Relaxed structures: Fm-3m Pt(100) on P4/nmm LiOH(001)

8 cells of Pt(100) on 5 of LiOH(001), with [010] along [120]; the film is strained by −0.4% and −0.4% in the plane and +0.8% along its normal. The learned potential PET-MAD placed the film on the substrate, for up to three pairs of terminations. DFT then relaxed up to 6 Å on each side of the interface, with the rest of the substrate held and the rest of the film rigid, and the same atoms of each slab alone.

The interface (H50Li50O50Pt48), relaxed in r2SCAN+rVV10:
198
Lattice="3.5046 7.0091 0 -7.0091 3.5046 0 0 0 44.8" pbc="T T F"
H -0.001 1.744 6.747
H -3.505 5.248 6.747
H -0.001 5.248 6.747
H -3.505 8.753 6.747
H 0 8.753 6.747
O 0.003 1.748 7.703
O -3.501 5.253 7.703
O 0.003 5.253 7.703
O -3.501 8.757 7.703
O 0.003 8.757 7.703
Li -1.751 1.75 8.543
Li -3.503 3.501 8.544
Li 0.002 3.501 8.544
Li -5.255 5.254 8.543
Li -1.751 5.254 8.543
Li 1.754 5.254 8.543
Li -3.503 7.006 8.544
Li 0.002 7.006 8.544
Li -1.751 8.759 8.543
Li -3.503 10.51 8.544
O -5.253 3.502 9.387
O -1.749 3.502 9.387
O -5.253 7.006 9.387
O -1.749 7.006 9.387
O 1.756 7.006 9.387
H -5.268 3.493 10.347
H -1.763 3.493 10.347
H 1.741 3.493 10.347
H -1.763 6.997 10.347
H 1.742 6.997 10.347
H -0.009 1.746 10.823
H -3.513 5.251 10.823
H -0.009 5.251 10.823
H -3.513 8.755 10.823
H -0.009 8.755 10.823
O -3.505 1.752 11.783
O 0 1.752 11.783
O -3.505 5.257 11.783
O 0 5.257 11.783
O -3.505 8.761 11.783
Li 0 0 12.625
Li -1.752 1.752 12.625
Li -3.505 3.505 12.625
Li 0 3.505 12.625
Li -5.257 5.257 12.625
Li -1.752 5.257 12.625
Li 1.752 5.257 12.625
Li -3.505 7.009 12.625
Li 0 7.009 12.625
Li -1.752 8.761 12.625
O -5.257 3.505 13.467
O -1.752 3.505 13.467
O 1.752 3.505 13.467
O -1.752 7.009 13.467
O 1.752 7.009 13.467
H -5.257 3.505 14.431
H -1.752 3.505 14.431
H 1.752 3.505 14.431
H -1.752 7.009 14.431
H 1.752 7.009 14.431
H -3.505 1.752 14.906
H 0 1.752 14.906
H -3.505 5.257 14.906
H 0 5.257 14.906
H -3.505 8.761 14.906
O -3.505 1.752 15.869
O 0 1.752 15.869
O -3.505 5.257 15.869
O 0 5.257 15.869
O -3.505 8.761 15.869
Li 0 0 16.712
Li -1.752 1.752 16.712
Li -3.505 3.505 16.712
Li 0 3.505 16.712
Li -5.257 5.257 16.712
Li -1.752 5.257 16.712
Li 1.752 5.257 16.712
Li -3.505 7.009 16.712
Li 0 7.009 16.712
Li -1.752 8.761 16.712
O -5.257 3.505 17.554
O -1.752 3.505 17.554
O 1.752 3.505 17.554
O -1.752 7.009 17.554
O 1.752 7.009 17.554
H -5.257 3.505 18.518
H -1.752 3.505 18.518
H 1.752 3.505 18.518
H -1.752 7.009 18.518
H 1.752 7.009 18.518
H -3.505 1.752 18.992
H 0 1.752 18.992
H -3.505 5.257 18.992
H 0 5.257 18.992
H -3.505 8.761 18.992
O -3.505 1.752 19.956
O 0 1.752 19.956
O -3.505 5.257 19.956
O 0 5.257 19.956
O -3.505 8.761 19.956
Li 0 0 20.798
Li -1.752 1.752 20.798
Li -3.505 3.505 20.798
Li 0 3.505 20.798
Li -5.257 5.257 20.798
Li -1.752 5.257 20.798
Li 1.752 5.257 20.798
Li -3.505 7.009 20.798
Li 0 7.009 20.798
Li -1.752 8.761 20.798
O -5.257 3.505 21.64
O -1.752 3.505 21.64
O 1.752 3.505 21.64
O -1.752 7.009 21.64
O 1.752 7.009 21.64
H -1.772 3.519 22.601
H -5.328 3.607 22.593
H 1.783 6.77 22.57
H -1.72 7.005 22.6
H -5.155 7.12 22.59
H -3.46 8.764 22.851
H -3.772 2.083 22.954
H 0.314 2.166 23.005
H -3.273 5.001 23.185
H -0.25 4.986 23.216
O -3.557 8.781 23.806
O -3.567 1.867 23.868
O 0.082 1.88 23.894
Li -1.749 1.601 24.118
O -3.388 5.14 24.129
O -0.102 5.156 24.15
Li 0.005 0.06 24.614
Li -3.459 7.016 24.68
Li -0.065 7.052 24.704
Li -1.824 8.819 24.703
Li 1.742 5.273 24.777
Li -5.191 5.263 24.851
Li -3.541 3.434 25.05
Li 0.048 3.448 25.094
Li -1.753 5.263 25.149
O 1.745 7.162 25.325
O -1.767 7.121 25.537
O -5.362 3.498 25.557
O -5.139 7.036 25.578
O -1.764 3.256 26.038
H -1.791 2.289 26.161
H 1.754 7.097 26.295
H -5.653 3.499 26.481
H -4.831 7.027 26.498
H -1.721 7.407 26.463
Pt -1.686 3.75 28.084
Pt -0.832 0.979 28.408
Pt -4.327 2.715 28.393
Pt 0.934 4.517 28.373
Pt -5.234 5.347 28.375
Pt -2.64 6.278 28.375
Pt 0.056 7.126 28.361
Pt -3.466 8.892 28.393
Pt -0.87 5.307 30.219
Pt -2.573 1.88 30.267
Pt 0.014 2.744 30.26
Pt -6.078 3.625 30.316
Pt -3.443 4.461 30.254
Pt 1.766 6.245 30.308
Pt -4.36 7.098 30.295
Pt -1.696 7.974 30.293
Pt -0.845 0.973 32.231
Pt -4.336 2.716 32.232
Pt -1.716 3.599 32.238
Pt 0.905 4.476 32.222
Pt -2.588 6.222 32.213
Pt 0.026 7.09 32.241
Pt -3.467 8.856 32.228
Pt -5.214 5.356 32.251
Pt -2.591 1.844 34.189
Pt 0.037 2.72 34.189
Pt -6.096 3.597 34.189
Pt -3.467 4.473 34.189
Pt -0.839 5.349 34.189
Pt 1.79 6.225 34.189
Pt -4.343 7.101 34.189
Pt -1.715 7.977 34.189
Pt -0.839 0.968 36.164
Pt -4.343 2.72 36.164
Pt -1.715 3.596 36.164
Pt 0.913 4.472 36.164
Pt -5.219 5.348 36.164
Pt -2.591 6.224 36.164
Pt 0.037 7.101 36.164
Pt -3.467 8.853 36.164
Pt -2.592 1.846 38.09
Pt 0.036 2.722 38.09
Pt -6.097 3.598 38.09
Pt -3.468 4.474 38.09
Pt -0.84 5.35 38.09
Pt 1.788 6.226 38.09
Pt -4.345 7.103 38.09
Pt -1.716 7.979 38.09

The strained slab of Fm-3m Pt(100) alone (Pt48), relaxed in r2SCAN+rVV10:
48
Lattice="3.5046 7.0091 0 -7.0091 3.5046 0 0 0 23.04" pbc="T T F"
Pt -0.837 0.975 6.678
Pt -4.342 2.727 6.678
Pt -1.713 3.603 6.678
Pt 0.915 4.479 6.678
Pt -5.218 5.355 6.678
Pt -2.589 6.232 6.678
Pt 0.039 7.108 6.678
Pt -3.466 8.86 6.678
Pt -2.589 1.85 8.588
Pt 0.039 2.726 8.588
Pt -6.094 3.602 8.588
Pt -3.466 4.479 8.587
Pt -0.837 5.355 8.587
Pt 1.791 6.231 8.588
Pt -4.342 7.107 8.587
Pt -1.713 7.983 8.587
Pt -0.837 0.973 10.542
Pt -4.341 2.725 10.542
Pt -1.713 3.601 10.542
Pt 0.915 4.477 10.542
Pt -5.218 5.354 10.542
Pt -2.589 6.23 10.542
Pt 0.039 7.106 10.542
Pt -3.465 8.858 10.542
Pt -2.589 1.848 12.504
Pt 0.039 2.724 12.504
Pt -6.094 3.601 12.504
Pt -3.465 4.477 12.504
Pt -0.837 5.353 12.504
Pt 1.792 6.229 12.504
Pt -4.341 7.105 12.504
Pt -1.713 7.981 12.504
Pt -0.837 0.972 14.479
Pt -4.341 2.724 14.479
Pt -1.713 3.6 14.479
Pt 0.916 4.476 14.479
Pt -5.217 5.352 14.479
Pt -2.589 6.228 14.479
Pt 0.04 7.104 14.479
Pt -3.465 8.857 14.479
Pt -2.59 1.85 16.404
Pt 0.038 2.726 16.404
Pt -6.095 3.602 16.404
Pt -3.466 4.478 16.404
Pt -0.838 5.354 16.404
Pt 1.791 6.23 16.404
Pt -4.342 7.106 16.404
Pt -1.714 7.983 16.404
